Relaxed structures from a DFT study of Ta on Mo's site in free-standing monolayer 2H-MoSe2

They can include metastable forms and reference structures, such as a clean host or a free molecule. Learned potentials proposed many of the starting structures, and made any amorphous part.

A slab (Mo35Se72Ta, charge +2, net moment 3 μB), relaxed in r2SCAN+rVV10:
108
Lattice="19.822 0 0 -9.911 17.1663 0 0 0 19" pbc="T T F"
Se 3.307 1.909 7.844
Se 6.613 1.909 7.84
Se 9.91 1.908 7.836
Se 13.207 1.909 7.84
Se 16.512 1.909 7.845
Se -0.002 1.958 7.843
Se -1.662 4.798 7.833
Se 1.66 4.796 7.834
Se 4.96 4.771 7.841
Se 8.26 4.768 7.84
Se 11.559 4.768 7.84
Se 14.859 4.772 7.841
Se -3.308 7.636 7.839
Se -0.001 7.638 7.841
Se 3.306 7.635 7.839
Se 6.607 7.627 7.836
Se 9.91 7.626 7.84
Se 13.212 7.627 7.836
Se -4.952 10.483 7.838
Se -1.651 10.49 7.837
Se 1.648 10.49 7.837
Se 4.949 10.483 7.839
Se 8.257 10.482 7.841
Se 11.562 10.482 7.841
Se -6.589 13.328 7.835
Se -3.297 13.345 7.841
Se -0.001 13.348 7.837
Se 3.294 13.345 7.841
Se 6.586 13.328 7.835
Se 9.91 13.345 7.842
Se -8.214 16.185 7.841
Se -4.927 16.205 7.834
Se -1.645 16.21 7.839
Se 1.642 16.21 7.839
Se 4.923 16.204 7.833
Se 8.212 16.186 7.842
Mo 6.618 0 9.5
Mo 9.909 0.003 9.5
Mo 13.201 0 9.5
Mo -1.672 2.912 9.5
Mo 1.67 2.908 9.5
Mo 4.955 2.86 9.5
Mo 8.263 2.86 9.5
Mo 11.556 2.86 9.5
Mo 14.863 2.861 9.5
Mo -0.002 5.728 9.5
Mo 3.309 5.731 9.5
Mo 6.609 5.726 9.5
Mo 9.91 5.721 9.5
Mo 13.21 5.725 9.5
Mo 16.51 5.73 9.5
Mo -1.655 8.588 9.5
Mo 1.653 8.588 9.5
Mo 4.958 8.58 9.5
Mo 8.255 8.576 9.5
Mo 11.564 8.577 9.5
Mo 14.862 8.58 9.5
Mo -3.3 11.438 9.5
Mo -0.001 11.443 9.5
Mo 3.298 11.437 9.5
Mo 6.601 11.432 9.5
Mo 9.91 11.443 9.5
Mo 13.218 11.431 9.5
Mo -8.231 14.263 9.5
Mo -4.95 14.3 9.5
Mo -1.647 14.302 9.5
Mo 1.644 14.302 9.5
Mo 4.947 14.301 9.5
Mo 8.228 14.263 9.5
Ta -9.91 17.162 9.5
Mo -6.557 17.158 9.5
Mo 6.552 17.155 9.5
Se 3.307 1.909 11.157
Se 6.613 1.909 11.16
Se 9.91 1.908 11.164
Se 13.207 1.909 11.16
Se 16.512 1.909 11.155
Se -0.002 1.958 11.157
Se -1.662 4.798 11.167
Se 1.66 4.796 11.166
Se 4.96 4.771 11.159
Se 8.26 4.768 11.16
Se 11.559 4.768 11.16
Se 14.859 4.771 11.159
Se -3.308 7.636 11.161
Se -0.001 7.638 11.159
Se 3.306 7.635 11.161
Se 6.607 7.627 11.164
Se 9.91 7.626 11.16
Se 13.212 7.627 11.164
Se -4.952 10.483 11.162
Se -1.651 10.49 11.163
Se 1.648 10.49 11.163
Se 4.949 10.483 11.162
Se 8.257 10.482 11.159
Se 11.562 10.482 11.159
Se -6.589 13.328 11.165
Se -3.297 13.345 11.159
Se -0.001 13.348 11.163
Se 3.294 13.345 11.159
Se 6.586 13.328 11.165
Se 9.91 13.345 11.158
Se -8.215 16.185 11.16
Se -4.927 16.205 11.166
Se -1.645 16.21 11.161
Se 1.642 16.21 11.161
Se 4.923 16.204 11.167
Se 8.212 16.186 11.158

A slab (Mo35Se72Ta, charge +2, net moment 1 μB), relaxed in r2SCAN+rVV10:
108
Lattice="19.822 0 0 -9.911 17.1663 0 0 0 19" pbc="T T F"
Se -0.004 1.944 7.836
Se 3.313 1.912 7.837
Se 6.613 1.908 7.839
Se 9.909 1.908 7.837
Se 13.211 1.91 7.838
Se -1.656 4.798 7.826
Se 1.659 4.781 7.838
Se 4.958 4.773 7.84
Se 8.261 4.77 7.838
Se 11.562 4.769 7.84
Se 14.862 4.771 7.838
Se -3.305 7.634 7.84
Se 0.001 7.636 7.839
Se 3.306 7.636 7.836
Se 6.608 7.629 7.839
Se 9.91 7.628 7.838
Se 13.214 7.631 7.837
Se -4.952 10.488 7.837
Se -1.65 10.493 7.837
Se 1.651 10.491 7.838
Se 4.951 10.487 7.836
Se 8.258 10.487 7.84
Se 11.565 10.484 7.839
Se -6.599 13.34 7.84
Se -3.299 13.349 7.837
Se 3.3 13.348 7.84
Se 6.599 13.338 7.837
Se 9.912 13.343 7.838
Se -0.002 13.35 7.837
Se -8.22 16.189 7.808
Se -4.943 16.213 7.842
Se -1.647 16.211 7.837
Se 1.647 16.212 7.84
Se 4.928 16.203 7.825
Se 8.227 16.197 7.838
Se 16.52 1.906 7.85
Mo 3.319 0.009 9.5
Mo 6.619 0 9.5
Mo 9.91 0.002 9.499
Mo 13.211 0.002 9.499
Mo -1.662 2.922 9.499
Mo 1.671 2.878 9.499
Mo 4.962 2.863 9.5
Mo 8.262 2.864 9.5
Mo 11.56 2.858 9.499
Mo 14.864 2.863 9.499
Mo -3.306 5.724 9.499
Mo -0.002 5.728 9.499
Mo 3.308 5.735 9.499
Mo 6.611 5.723 9.5
Mo 9.91 5.723 9.499
Mo 13.214 5.727 9.499
Mo -4.957 8.584 9.499
Mo -1.652 8.59 9.499
Mo 1.654 8.585 9.499
Mo 4.955 8.584 9.499
Mo 8.259 8.581 9.5
Mo 11.563 8.579 9.5
Mo -6.604 11.435 9.5
Mo -3.301 11.442 9.499
Mo 0 11.445 9.499
Mo 3.302 11.441 9.499
Mo 6.599 11.435 9.5
Mo 9.914 11.44 9.5
Mo -4.946 14.3 9.5
Mo -1.65 14.305 9.5
Mo 1.647 14.302 9.499
Mo 4.952 14.306 9.499
Mo 8.25 14.277 9.5
Mo 11.568 14.285 9.5
Ta -9.867 17.145 9.5
Mo 6.548 17.144 9.499
Se 16.52 1.906 11.149
Se -0.004 1.945 11.163
Se 3.313 1.912 11.162
Se 6.613 1.908 11.16
Se 9.91 1.908 11.162
Se 13.211 1.91 11.16
Se -1.656 4.798 11.173
Se 1.659 4.781 11.16
Se 4.958 4.773 11.159
Se 8.261 4.77 11.161
Se 11.562 4.769 11.158
Se 14.862 4.771 11.16
Se -3.305 7.634 11.158
Se 0.001 7.636 11.159
Se 3.305 7.636 11.163
Se 6.608 7.629 11.16
Se 9.91 7.628 11.161
Se 13.214 7.63 11.162
Se -4.952 10.488 11.162
Se -1.65 10.493 11.162
Se 1.651 10.491 11.161
Se 4.951 10.487 11.163
Se 8.258 10.487 11.159
Se 11.565 10.484 11.161
Se -6.599 13.34 11.16
Se -3.299 13.348 11.162
Se 3.3 13.348 11.159
Se 6.599 13.338 11.162
Se 9.911 13.343 11.162
Se -0.001 13.35 11.162
Se -8.22 16.189 11.192
Se -4.943 16.213 11.158
Se -1.647 16.211 11.163
Se 1.647 16.212 11.159
Se 4.928 16.203 11.174
Se 8.226 16.198 11.161

A slab (Mo35Se72Ta, net moment 1 μB), relaxed in r2SCAN+rVV10:
108
Lattice="19.822 0 0 -9.911 17.1663 0 0 0 19" pbc="T T F"
Se -0.001 1.94 7.835
Se 3.312 1.91 7.842
Se 6.613 1.906 7.842
Se 9.91 1.906 7.841
Se 13.213 1.908 7.841
Se -1.654 4.792 7.829
Se 1.659 4.778 7.842
Se 4.957 4.77 7.844
Se 8.26 4.769 7.842
Se 11.563 4.768 7.844
Se 14.865 4.769 7.842
Se -3.303 7.633 7.843
Se 0.002 7.633 7.843
Se 3.305 7.635 7.839
Se 6.608 7.629 7.843
Se 9.911 7.628 7.842
Se 13.215 7.631 7.841
Se -4.952 10.488 7.841
Se -1.65 10.492 7.84
Se 1.652 10.49 7.842
Se 4.951 10.486 7.839
Se 8.258 10.488 7.844
Se 11.566 10.486 7.842
Se -6.603 13.344 7.845
Se -3.299 13.349 7.84
Se -0.001 13.349 7.84
Se 3.301 13.348 7.842
Se 6.603 13.341 7.842
Se 9.912 13.343 7.841
Se -8.222 16.191 7.809
Se -4.946 16.212 7.845
Se -1.648 16.21 7.841
Se 1.649 16.21 7.843
Se 4.933 16.202 7.829
Se 8.23 16.198 7.836
Se 16.523 1.905 7.855
Mo 3.316 0.007 9.5
Mo 6.617 -0.001 9.5
Mo 9.911 -0.001 9.5
Mo 13.213 -0.001 9.5
Mo -1.657 2.916 9.5
Mo 1.672 2.876 9.5
Mo 4.963 2.86 9.5
Mo 8.262 2.863 9.5
Mo 11.561 2.858 9.5
Mo 14.863 2.863 9.5
Mo -3.303 5.724 9.5
Mo -0.002 5.725 9.5
Mo 3.306 5.735 9.5
Mo 6.609 5.723 9.5
Mo 9.911 5.722 9.5
Mo 13.216 5.725 9.5
Mo -4.955 8.583 9.5
Mo -1.65 8.588 9.5
Mo 1.654 8.584 9.5
Mo 4.954 8.584 9.5
Mo 8.26 8.581 9.5
Mo 11.563 8.58 9.5
Mo -6.601 11.436 9.5
Mo -3.301 11.443 9.5
Mo 0.001 11.444 9.5
Mo 3.304 11.441 9.5
Mo 6.597 11.436 9.5
Mo 9.915 11.439 9.5
Mo -4.946 14.3 9.5
Mo -1.649 14.303 9.5
Mo 1.648 14.301 9.5
Mo 4.951 14.305 9.5
Mo 8.257 14.281 9.5
Mo 11.562 14.291 9.5
Ta -9.873 17.146 9.5
Mo 6.558 17.143 9.499
Se 16.522 1.905 11.144
Se -0.002 1.94 11.164
Se 3.312 1.911 11.158
Se 6.613 1.906 11.158
Se 9.91 1.906 11.158
Se 13.213 1.908 11.158
Se -1.654 4.792 11.17
Se 1.659 4.777 11.158
Se 4.957 4.77 11.156
Se 8.26 4.769 11.158
Se 11.563 4.768 11.155
Se 14.865 4.769 11.157
Se -3.303 7.633 11.156
Se 0.001 7.633 11.156
Se 3.305 7.635 11.161
Se 6.608 7.629 11.157
Se 9.911 7.628 11.158
Se 13.215 7.631 11.158
Se -4.952 10.488 11.159
Se -1.65 10.492 11.159
Se 1.652 10.49 11.158
Se 4.951 10.487 11.161
Se 8.258 10.488 11.155
Se 11.566 10.486 11.158
Se -6.603 13.344 11.155
Se -3.299 13.349 11.159
Se -0.001 13.349 11.159
Se 3.301 13.348 11.157
Se 6.603 13.341 11.157
Se 9.912 13.343 11.159
Se -8.222 16.192 11.191
Se -4.946 16.212 11.155
Se -1.648 16.21 11.159
Se 1.649 16.21 11.156
Se 4.934 16.203 11.17
Se 8.23 16.198 11.163

A slab (Mo35Se72Ta, charge +1, net moment 2 μB), relaxed in r2SCAN+rVV10:
108
Lattice="19.822 0 0 -9.911 17.1663 0 0 0 19" pbc="T T F"
Se -0.001 1.944 7.831
Se 3.312 1.909 7.842
Se 6.612 1.908 7.842
Se 9.911 1.908 7.84
Se 13.211 1.908 7.84
Se 16.518 1.909 7.849
Se -1.655 4.791 7.831
Se 1.658 4.779 7.839
Se 4.959 4.773 7.841
Se 8.26 4.768 7.84
Se 11.561 4.769 7.843
Se 14.864 4.771 7.841
Se -3.305 7.634 7.842
Se 0.002 7.635 7.842
Se 3.305 7.634 7.838
Se 6.607 7.629 7.841
Se 9.912 7.629 7.841
Se 13.215 7.629 7.838
Se -4.951 10.488 7.84
Se -1.65 10.491 7.839
Se 1.65 10.491 7.84
Se 4.953 10.488 7.839
Se 8.257 10.486 7.841
Se 11.563 10.486 7.842
Se -6.597 13.339 7.838
Se -3.3 13.35 7.841
Se 3.301 13.348 7.842
Se 6.598 13.339 7.837
Se 9.915 13.346 7.843
Se 0.001 13.35 7.839
Se -8.222 16.19 7.812
Se -4.942 16.213 7.841
Se -1.647 16.21 7.839
Se 1.647 16.212 7.842
Se 4.935 16.205 7.831
Se 8.229 16.196 7.838
Mo 3.323 0.002 9.5
Mo 9.909 0.001 9.5
Mo 13.21 -0.001 9.5
Mo -1.664 2.908 9.5
Mo 1.668 2.879 9.5
Mo 4.961 2.865 9.5
Mo 8.263 2.862 9.5
Mo 11.561 2.859 9.5
Mo 14.862 2.863 9.5
Mo -3.304 5.725 9.5
Mo -0.001 5.727 9.5
Mo 3.307 5.732 9.5
Mo 6.611 5.723 9.5
Mo 9.909 5.723 9.5
Mo 13.215 5.725 9.5
Mo -1.651 8.587 9.5
Mo 1.655 8.586 9.5
Mo 4.954 8.584 9.5
Mo 8.258 8.58 9.5
Mo 11.566 8.579 9.5
Mo 14.863 8.583 9.5
Mo -6.603 11.437 9.5
Mo -3.298 11.442 9.5
Mo -0.001 11.445 9.5
Mo 3.302 11.441 9.5
Mo 6.603 11.438 9.5
Mo 9.91 11.44 9.5
Mo -8.244 14.282 9.5
Mo -4.951 14.303 9.5
Mo -1.648 14.304 9.5
Mo 1.65 14.303 9.5
Mo 4.952 14.305 9.5
Mo 8.244 14.277 9.5
Ta -9.873 17.157 9.5
Mo -3.292 17.164 9.5
Mo 6.561 17.153 9.5
Se -0.001 1.944 11.169
Se 3.312 1.909 11.158
Se 6.612 1.908 11.158
Se 9.911 1.908 11.16
Se 13.211 1.908 11.16
Se 16.518 1.909 11.151
Se -1.655 4.79 11.169
Se 1.658 4.779 11.16
Se 4.959 4.773 11.159
Se 8.261 4.768 11.16
Se 11.561 4.769 11.157
Se 14.864 4.771 11.159
Se -3.305 7.634 11.158
Se 0.002 7.634 11.158
Se 3.305 7.633 11.162
Se 6.607 7.629 11.159
Se 9.912 7.629 11.159
Se 13.215 7.629 11.162
Se -4.951 10.488 11.16
Se -1.65 10.491 11.161
Se 1.65 10.491 11.16
Se 4.953 10.488 11.161
Se 8.257 10.486 11.159
Se 11.563 10.486 11.158
Se -6.597 13.339 11.162
Se -3.3 13.35 11.159
Se 3.301 13.348 11.159
Se 6.598 13.339 11.163
Se 9.915 13.346 11.157
Se 0.001 13.35 11.161
Se -8.223 16.19 11.188
Se -4.942 16.213 11.159
Se -1.647 16.21 11.161
Se 1.647 16.212 11.158
Se 4.935 16.205 11.169
Se 8.23 16.196 11.162

A slab (Mo35Se72Ta, charge +1), relaxed in r2SCAN+rVV10:
108
Lattice="19.822 0 0 -9.911 17.1663 0 0 0 19" pbc="T T F"
Se -0.005 1.94 7.834
Se 3.314 1.915 7.837
Se 6.616 1.906 7.838
Se 9.909 1.906 7.839
Se 13.213 1.911 7.84
Se -1.655 4.796 7.825
Se 1.66 4.776 7.842
Se 4.957 4.77 7.843
Se 8.261 4.771 7.839
Se 11.565 4.767 7.842
Se 14.863 4.768 7.84
Se -3.302 7.632 7.842
Se 0 7.633 7.841
Se 3.305 7.637 7.836
Se 6.609 7.628 7.841
Se 9.909 7.626 7.839
Se 13.215 7.632 7.839
Se -4.953 10.487 7.839
Se -1.65 10.494 7.838
Se 1.654 10.49 7.841
Se 4.95 10.485 7.836
Se 8.258 10.489 7.843
Se 11.568 10.483 7.838
Se -6.604 13.346 7.846
Se -3.297 13.348 7.836
Se -0.003 13.349 7.838
Se 6.604 13.34 7.842
Se 9.909 13.339 7.838
Se 3.301 13.35 7.841
Se -8.224 16.192 7.807
Se -4.949 16.213 7.847
Se -1.648 16.212 7.839
Se 1.651 16.21 7.842
Se 4.93 16.201 7.825
Se 8.228 16.201 7.835
Se 16.526 1.903 7.854
Mo 3.309 0.015 9.5
Mo 6.617 0.001 9.499
Mo 9.913 -0.001 9.499
Mo 13.216 0.002 9.499
Mo -1.656 2.922 9.5
Mo 1.673 2.87 9.499
Mo 4.967 2.857 9.499
Mo 8.262 2.866 9.499
Mo 11.559 2.856 9.499
Mo 14.868 2.861 9.499
Mo -0.003 5.723 9.499
Mo 3.307 5.74 9.499
Mo 6.609 5.721 9.499
Mo 9.913 5.721 9.499
Mo 13.217 5.728 9.499
Mo 16.516 5.72 9.499
Mo -4.954 8.582 9.499
Mo -1.651 8.592 9.499
Mo 1.653 8.582 9.499
Mo 4.956 8.583 9.499
Mo 8.261 8.582 9.499
Mo 11.56 8.578 9.499
Mo -6.603 11.436 9.499
Mo -3.303 11.443 9.499
Mo 0.002 11.443 9.499
Mo 3.305 11.444 9.499
Mo 6.594 11.433 9.499
Mo 9.921 11.437 9.5
Mo -4.94 14.296 9.499
Mo -1.651 14.305 9.499
Mo 1.645 14.3 9.499
Mo 4.953 14.307 9.499
Mo 8.261 14.282 9.5
Mo 11.554 14.294 9.5
Ta -9.873 17.145 9.5
Mo 6.551 17.139 9.499
Se 16.526 1.903 11.145
Se -0.005 1.941 11.165
Se 3.314 1.916 11.162
Se 6.617 1.906 11.16
Se 9.909 1.906 11.159
Se 13.213 1.911 11.159
Se -1.655 4.796 11.173
Se 1.66 4.777 11.157
Se 4.957 4.77 11.156
Se 8.261 4.771 11.16
Se 11.565 4.767 11.156
Se 14.863 4.768 11.159
Se -3.302 7.632 11.156
Se -0.001 7.633 11.157
Se 3.305 7.637 11.163
Se 6.609 7.628 11.158
Se 9.909 7.626 11.159
Se 13.215 7.632 11.159
Se -4.953 10.487 11.159
Se -1.65 10.494 11.16
Se 1.654 10.49 11.158
Se 4.949 10.485 11.163
Se 8.258 10.489 11.156
Se 11.569 10.483 11.16
Se -6.604 13.345 11.153
Se -3.297 13.347 11.162
Se -0.003 13.348 11.16
Se 6.604 13.34 11.157
Se 9.909 13.339 11.162
Se 3.301 13.35 11.157
Se -8.223 16.192 11.193
Se -4.948 16.213 11.153
Se -1.647 16.212 11.16
Se 1.651 16.21 11.156
Se 4.93 16.201 11.174
Se 8.228 16.201 11.165

A slab (Mo35Se72Ta, charge +1, net moment 2 μB), relaxed in HSE06:
108
Lattice="19.6876 0 0 -9.8438 17.05 0 0 0 19" pbc="T T F"
Se -0.001 1.941 7.843
Se 3.292 1.894 7.85
Se 6.567 1.896 7.849
Se 9.844 1.896 7.846
Se 13.12 1.894 7.847
Se 4.926 4.742 7.848
Se 8.205 4.735 7.847
Se 14.763 4.74 7.847
Se -1.645 4.77 7.831
Se 1.648 4.75 7.846
Se 0.004 7.585 7.849
Se 3.283 7.582 7.845
Se 6.561 7.577 7.848
Se 9.845 7.577 7.849
Se 13.125 7.576 7.845
Se -4.917 10.417 7.847
Se -1.638 10.419 7.845
Se 1.638 10.421 7.847
Se 4.919 10.416 7.847
Se 8.201 10.413 7.848
Se 11.484 10.414 7.85
Se -6.551 13.246 7.845
Se 6.551 13.246 7.844
Se -3.279 13.26 7.85
Se 0.001 13.26 7.846
Se 3.277 13.255 7.849
Se 9.85 13.255 7.85
Se -8.154 16.073 7.808
Se -4.905 16.104 7.848
Se -1.635 16.099 7.845
Se 1.633 16.102 7.85
Se 4.891 16.091 7.831
Se 16.405 1.896 7.864
Se 11.482 4.737 7.85
Se -3.285 7.584 7.85
Se 8.164 16.08 7.851
Mo 3.304 0.001 9.5
Mo 9.839 0.003 9.5
Mo 4.927 2.847 9.5
Mo 8.207 2.842 9.5
Mo 11.484 2.839 9.5
Mo 14.755 2.847 9.5
Mo -1.651 2.914 9.5
Mo 1.665 2.864 9.5
Mo -3.281 5.687 9.5
Mo -0.003 5.69 9.5
Mo 3.284 5.693 9.5
Mo 6.568 5.685 9.5
Mo 9.841 5.684 9.5
Mo 13.125 5.686 9.5
Mo -1.64 8.529 9.5
Mo 1.646 8.529 9.5
Mo 4.92 8.526 9.5
Mo 8.201 8.521 9.5
Mo 11.489 8.52 9.5
Mo 14.759 8.527 9.5
Mo -6.557 11.358 9.5
Mo -3.275 11.363 9.5
Mo -0.002 11.368 9.5
Mo 3.278 11.361 9.5
Mo 6.559 11.36 9.5
Mo 9.84 11.363 9.5
Mo -8.186 14.182 9.5
Mo -4.921 14.208 9.5
Mo -1.636 14.207 9.5
Mo 1.639 14.206 9.5
Mo 4.916 14.209 9.5
Mo 8.188 14.17 9.5
Ta -9.784 17.028 9.5
Mo -3.267 17.048 9.5
Mo 3.276 17.048 9.5
Mo 6.495 17.022 9.501
Se 3.292 1.895 11.15
Se 16.405 1.896 11.136
Se 11.482 4.737 11.149
Se -3.285 7.585 11.15
Se -3.279 13.26 11.15
Se -0.001 1.941 11.156
Se 6.567 1.896 11.15
Se 9.844 1.896 11.154
Se 13.12 1.894 11.154
Se 1.648 4.75 11.153
Se 4.926 4.742 11.151
Se 8.205 4.735 11.153
Se 14.763 4.741 11.153
Se -1.644 4.77 11.169
Se 0.004 7.585 11.15
Se 3.283 7.582 11.154
Se 6.561 7.577 11.152
Se 9.845 7.577 11.151
Se 13.125 7.576 11.155
Se -4.917 10.417 11.153
Se -1.638 10.419 11.154
Se 1.638 10.42 11.153
Se 4.919 10.416 11.153
Se 8.201 10.412 11.152
Se 11.484 10.414 11.15
Se -6.551 13.246 11.155
Se 6.551 13.246 11.157
Se 0.001 13.26 11.153
Se 3.277 13.254 11.151
Se 9.85 13.255 11.151
Se -8.154 16.073 11.192
Se -4.905 16.104 11.152
Se -1.635 16.099 11.155
Se 1.633 16.102 11.15
Se 4.89 16.091 11.169
Se 8.165 16.08 11.15

A slab (Mo35Se72Ta, charge +1), relaxed in HSE06:
108
Lattice="19.6876 0 0 -9.8438 17.05 0 0 0 19" pbc="T T F"
Se -0.004 1.938 7.847
Se 3.297 1.902 7.843
Se 6.574 1.895 7.845
Se 9.841 1.895 7.845
Se 13.122 1.897 7.846
Se 1.652 4.747 7.849
Se 8.205 4.739 7.845
Se 14.762 4.737 7.846
Se -1.644 4.774 7.824
Se 0.001 7.583 7.849
Se 3.284 7.586 7.842
Se 6.564 7.577 7.848
Se 9.842 7.574 7.845
Se 13.124 7.58 7.845
Se -4.92 10.417 7.846
Se -1.64 10.424 7.845
Se 1.641 10.419 7.848
Se 4.916 10.413 7.842
Se 11.489 10.41 7.845
Se 6.558 13.246 7.85
Se 9.845 13.245 7.843
Se -3.277 13.258 7.843
Se -0.004 13.258 7.845
Se 3.277 13.257 7.849
Se -8.159 16.078 7.796
Se -1.637 16.102 7.846
Se 4.887 16.086 7.824
Se 8.164 16.085 7.848
Se 16.416 1.889 7.867
Se 4.926 4.74 7.851
Se 11.485 4.736 7.85
Se -3.282 7.582 7.851
Se 8.202 10.414 7.851
Se -6.561 13.254 7.856
Se -4.915 16.105 7.855
Se 1.637 16.101 7.851
Mo 3.282 0.017 9.5
Mo 6.574 0.004 9.499
Mo 9.843 0.002 9.499
Mo 13.129 0.001 9.499
Mo 4.934 2.838 9.499
Mo 8.207 2.847 9.499
Mo 11.481 2.836 9.499
Mo 14.763 2.843 9.499
Mo -1.643 2.926 9.5
Mo 1.673 2.853 9.499
Mo -3.281 5.679 9.499
Mo -0.007 5.684 9.499
Mo 3.285 5.703 9.499
Mo 6.567 5.683 9.499
Mo 9.844 5.683 9.499
Mo 13.128 5.689 9.499
Mo -1.64 8.534 9.499
Mo 1.645 8.524 9.499
Mo 4.921 8.525 9.499
Mo 8.205 8.521 9.499
Mo 11.482 8.519 9.499
Mo 14.763 8.524 9.499
Mo -3.28 11.366 9.499
Mo 0 11.366 9.499
Mo 3.283 11.363 9.499
Mo 6.547 11.353 9.499
Mo 9.852 11.358 9.499
Mo 13.128 11.355 9.499
Mo -4.909 14.201 9.499
Mo -1.64 14.207 9.499
Mo 1.633 14.202 9.499
Mo 4.916 14.214 9.499
Mo 8.209 14.175 9.5
Mo 11.47 14.2 9.5
Ta -9.777 17.013 9.5
Mo 6.487 17.009 9.499
Se 16.415 1.889 11.132
Se 1.652 4.747 11.149
Se 4.926 4.74 11.148
Se 11.485 4.736 11.147
Se -3.282 7.582 11.147
Se 0.001 7.583 11.149
Se 6.564 7.577 11.15
Se 1.641 10.419 11.15
Se 8.201 10.414 11.148
Se 6.557 13.246 11.149
Se -6.561 13.253 11.143
Se 3.277 13.257 11.149
Se -4.914 16.105 11.144
Se 1.637 16.101 11.147
Se -0.004 1.939 11.152
Se 3.297 1.903 11.156
Se 6.574 1.896 11.153
Se 9.842 1.894 11.152
Se 13.122 1.897 11.152
Se 8.206 4.739 11.153
Se 14.761 4.737 11.151
Se -1.644 4.774 11.174
Se 3.284 7.586 11.156
Se 9.842 7.574 11.152
Se 13.124 7.58 11.152
Se -4.919 10.417 11.152
Se -1.64 10.424 11.153
Se 4.916 10.413 11.156
Se 11.489 10.409 11.153
Se 9.845 13.244 11.156
Se -3.276 13.258 11.155
Se -0.003 13.258 11.153
Se -8.159 16.078 11.204
Se -1.637 16.102 11.152
Se 4.887 16.087 11.174
Se 8.163 16.085 11.151

A slab (Mo35Se72Ta, net moment 1 μB), relaxed in HSE06:
108
Lattice="19.6876 0 0 -9.8438 17.05 0 0 0 19" pbc="T T F"
Se -0.001 1.938 7.846
Se 3.292 1.897 7.849
Se 6.568 1.895 7.849
Se 9.842 1.895 7.848
Se 13.121 1.895 7.848
Se 1.649 4.748 7.849
Se 8.204 4.737 7.848
Se 14.763 4.739 7.848
Se -1.644 4.77 7.831
Se 3.283 7.583 7.846
Se 6.563 7.577 7.849
Se 9.843 7.576 7.848
Se 13.124 7.579 7.848
Se -4.918 10.417 7.847
Se -1.639 10.421 7.847
Se 1.64 10.419 7.848
Se 4.918 10.415 7.846
Se 11.487 10.414 7.849
Se 6.557 13.248 7.849
Se -3.278 13.259 7.848
Se -0.001 13.259 7.847
Se 3.278 13.256 7.85
Se 9.847 13.251 7.848
Se -8.156 16.076 7.807
Se -1.637 16.1 7.847
Se 4.891 16.088 7.83
Se 8.165 16.083 7.847
Se 16.409 1.893 7.869
Se 4.924 4.739 7.851
Se 11.484 4.737 7.851
Se -3.283 7.584 7.85
Se 0.003 7.584 7.85
Se 8.202 10.416 7.851
Se -6.557 13.251 7.851
Se -4.91 16.103 7.851
Se 1.635 16.101 7.85
Mo 3.299 0.007 9.5
Mo 6.574 0 9.499
Mo 9.842 0.001 9.499
Mo 13.122 -0.002 9.499
Mo 4.929 2.842 9.5
Mo 8.206 2.844 9.499
Mo 11.482 2.839 9.499
Mo 14.757 2.847 9.5
Mo -1.646 2.918 9.5
Mo 1.667 2.861 9.5
Mo -3.281 5.687 9.5
Mo -0.004 5.688 9.5
Mo 3.284 5.697 9.5
Mo 6.565 5.685 9.5
Mo 9.843 5.684 9.499
Mo 13.126 5.687 9.499
Mo -4.924 8.526 9.499
Mo -1.639 8.53 9.499
Mo 1.644 8.527 9.499
Mo 4.921 8.526 9.499
Mo 8.203 8.522 9.499
Mo 11.484 8.522 9.499
Mo -6.557 11.357 9.499
Mo -3.278 11.365 9.499
Mo 0 11.367 9.499
Mo 3.281 11.362 9.499
Mo 6.552 11.357 9.499
Mo 9.847 11.361 9.499
Mo -4.915 14.204 9.499
Mo -1.638 14.206 9.499
Mo 1.637 14.204 9.499
Mo 4.915 14.209 9.499
Mo 8.201 14.176 9.5
Mo 11.487 14.19 9.5
Ta -9.789 17.019 9.5
Mo 6.494 17.016 9.5
Se 16.409 1.893 11.131
Se 4.925 4.739 11.148
Se 11.483 4.737 11.148
Se -3.283 7.584 11.148
Se 0.003 7.584 11.149
Se 6.563 7.578 11.15
Se 8.201 10.415 11.148
Se 11.487 10.414 11.15
Se -6.556 13.251 11.147
Se 3.277 13.256 11.149
Se -4.91 16.103 11.148
Se 1.635 16.101 11.148
Se -0.001 1.938 11.154
Se 3.292 1.897 11.151
Se 6.569 1.895 11.15
Se 9.842 1.894 11.151
Se 13.12 1.895 11.151
Se 1.649 4.748 11.151
Se 8.204 4.737 11.15
Se 14.763 4.739 11.151
Se -1.644 4.771 11.169
Se 3.283 7.584 11.153
Se 9.843 7.577 11.15
Se 13.124 7.579 11.151
Se -4.918 10.418 11.151
Se -1.639 10.421 11.151
Se 1.64 10.42 11.15
Se 4.918 10.415 11.153
Se 6.556 13.248 11.15
Se -3.278 13.259 11.15
Se -0.001 13.259 11.151
Se 9.847 13.251 11.151
Se -8.156 16.076 11.193
Se -1.637 16.1 11.151
Se 4.89 16.088 11.168
Se 8.165 16.082 11.153
